Relaxed crystal structures

Dy3Cu3Sb4 (I-43d), relaxed in r2SCAN:
{"group": "I-43d", "cell": {"a": 9.536}, "sites": [["Dy", "12a", 0.375, 0, 0.25], ["Cu", "12b", 0.875, 0, 0.25], ["Sb", "16c", 0.0787, 0.0787, 0.0787]]}
